Relaxed structures: NiAg2CuO4

In NiAg2CuO4, one Ni atom in 4 was replaced by Mg, Fe or Pt. All runs used one cell of 32 atoms, in which the atoms and the lattice relaxed.

NiAg2CuO4 (P2/m), spin-polarized, relaxed in PBEsol:
{"group": "P2/m", "cell": {"a": 5.217, "b": 2.883, "c": 6.279, "beta": 105.45}, "sites": [["Ag", "1a", 0, 0, 0], ["Ag", "1e", 0.5, 0.5, 0], ["Cu", "1f", 0, 0.5, 0.5], ["Ni", "1g", 0.5, 0, 0.5], ["O", "2m", 0.1324, 0, 0.3454], ["O", "2n", 0.4149, 0.5, 0.664]]}

NiAg2CuO4 (P2/m), spin-polarized, relaxed in HSE06 (doubtful):
{"group": "P2/m", "cell": {"a": 5.411, "b": 2.874, "c": 6.359, "beta": 109.22}, "sites": [["Ag", "1a", 0, 0, 0], ["Ag", "1e", 0.5, 0.5, 0], ["Cu", "1f", 0, 0.5, 0.5], ["Ni", "1g", 0.5, 0, 0.5], ["O", "2m", 0.1357, 0, 0.3551], ["O", "2n", 0.4536, 0.5, 0.6694]]}

Mg substituting for Ni in NiAg2CuO4 (P2/m), 1 in 4, spin-polarized, relaxed in PBEsol:
{"group": "C2/m", "cell": {"a": 10.283, "b": 11.698, "c": 6.996, "beta": 119.81}, "sites": [["Ag", "2a", 0, 0, 0], ["Ag", "2b", 0, 0.5, 0], ["Ag", "4g", 0, 0.2511, 0], ["Ag", "8j", 0.2488, 0.373, 0.9988], ["Cu", "8j", 0.2498, 0.1252, 0.5006], ["Mg", "2c", 0, 0, 0.5], ["Ni", "2d", 0, 0.5, 0.5], ["Ni", "4h", 0, 0.2531, 0.5], ["O", "4i", 0.1015, 0.5, 0.3382], ["O", "4i", 0.1188, 0, 0.3358], ["O", "8j", 0.104, 0.2528, 0.3407], ["O", "8j", 0.1282, 0.3768, 0.6599], ["O", "8j", 0.1359, 0.1369, 0.6661]]}

Mg substituting for Ni in NiAg2CuO4 (P2/m), 1 in 4, spin-polarized, relaxed in r2SCAN (doubtful):
{"group": "C2/m", "cell": {"a": 10.189, "b": 11.823, "c": 7.013, "beta": 119.01}, "sites": [["Ag", "2a", 0, 0, 0], ["Ag", "2b", 0, 0.5, 0], ["Ag", "4g", 0, 0.2498, 0], ["Ag", "8j", 0.2489, 0.3723, 0.9992], ["Cu", "8j", 0.2499, 0.3745, 0.501], ["Mg", "2c", 0, 0, 0.5], ["Ni", "2d", 0, 0.5, 0.5], ["Ni", "4h", 0, 0.2504, 0.5], ["O", "4i", 0.1068, 0.5, 0.3393], ["O", "4i", 0.1182, 0, 0.3337], ["O", "8j", 0.1044, 0.2503, 0.3398], ["O", "8j", 0.1317, 0.3699, 0.6598], ["O", "8j", 0.1372, 0.1344, 0.6632]]}

Fe substituting for Ni in NiAg2CuO4 (P2/m), 1 in 4, spin-polarized, relaxed in PBEsol (doubtful):
{"group": "C2/m", "cell": {"a": 10.448, "b": 11.513, "c": 7.014, "beta": 120.3}, "sites": [["Ag", "2a", 0, 0, 0], ["Ag", "2b", 0, 0.5, 0], ["Ag", "4g", 0, 0.2489, 0], ["Ag", "8j", 0.2489, 0.3751, 0.9993], ["Cu", "8j", 0.2494, 0.1252, 0.4998], ["Fe", "2c", 0, 0, 0.5], ["Ni", "2d", 0, 0.5, 0.5], ["Ni", "4h", 0, 0.2497, 0.5], ["O", "4i", 0.103, 0, 0.3469], ["O", "4i", 0.1083, 0.5, 0.3471], ["O", "8j", 0.1064, 0.2489, 0.3452], ["O", "8j", 0.1225, 0.1243, 0.6653], ["O", "8j", 0.1235, 0.3748, 0.6644]]}

Fe substituting for Ni in NiAg2CuO4 (P2/m), 1 in 4, spin-polarized, relaxed in HSE06 (doubtful):
{"group": "C2/m", "cell": {"a": 10.839, "b": 11.514, "c": 6.855, "beta": 118.77}, "sites": [["Ag", "2a", 0, 0, 0], ["Ag", "2b", 0, 0.5, 0], ["Ag", "4g", 0, 0.2498, 0], ["Ag", "8j", 0.2486, 0.3747, 0.9997], ["Cu", "8j", 0.249, 0.3747, 0.4998], ["Fe", "2c", 0, 0, 0.5], ["Ni", "2d", 0, 0.5, 0.5], ["Ni", "4h", 0, 0.2505, 0.5], ["O", "4i", 0.1099, 0.5, 0.3552], ["O", "4i", 0.1106, 0, 0.3557], ["O", "8j", 0.1067, 0.1261, 0.6714], ["O", "8j", 0.1074, 0.3753, 0.6696], ["O", "8j", 0.1103, 0.2498, 0.3556]]}

Pt substituting for Ni in NiAg2CuO4 (P2/m), 1 in 4, spin-polarized, relaxed in PBEsol:
{"group": "C2/m", "cell": {"a": 10.562, "b": 11.662, "c": 7.067, "beta": 120.71}, "sites": [["Ag", "2a", 0, 0, 0], ["Ag", "2b", 0, 0.5, 0], ["Ag", "4g", 0, 0.2499, 0], ["Ag", "8j", 0.2478, 0.3748, 0.9961], ["Cu", "8j", 0.2467, 0.3735, 0.4992], ["Ni", "2d", 0, 0.5, 0.5], ["Ni", "4h", 0, 0.2539, 0.5], ["O", "4i", 0.1058, 0.5, 0.3456], ["O", "4i", 0.1139, 0, 0.345], ["O", "8j", 0.106, 0.2497, 0.3465], ["O", "8j", 0.1231, 0.3768, 0.6631], ["O", "8j", 0.1283, 0.1325, 0.6686], ["Pt", "2c", 0, 0, 0.5]]}

Pt substituting for Ni in NiAg2CuO4 (P2/m), 1 in 4, spin-polarized, relaxed in HSE06 (doubtful):
{"group": "C2/m", "cell": {"a": 10.878, "b": 11.651, "c": 6.952, "beta": 119.51}, "sites": [["Ag", "2a", 0, 0, 0], ["Ag", "2b", 0, 0.5, 0], ["Ag", "4g", 0, 0.2505, 0], ["Ag", "8j", 0.2481, 0.3739, 0.9966], ["Cu", "8j", 0.2471, 0.3739, 0.5002], ["Ni", "2d", 0, 0.5, 0.5], ["Ni", "4h", 0, 0.2547, 0.5], ["O", "4i", 0.1071, 0.5, 0.3533], ["O", "4i", 0.117, 0, 0.3504], ["O", "8j", 0.1083, 0.2509, 0.3545], ["O", "8j", 0.1093, 0.3772, 0.6668], ["O", "8j", 0.114, 0.1344, 0.6722], ["Pt", "2c", 0, 0, 0.5]]}
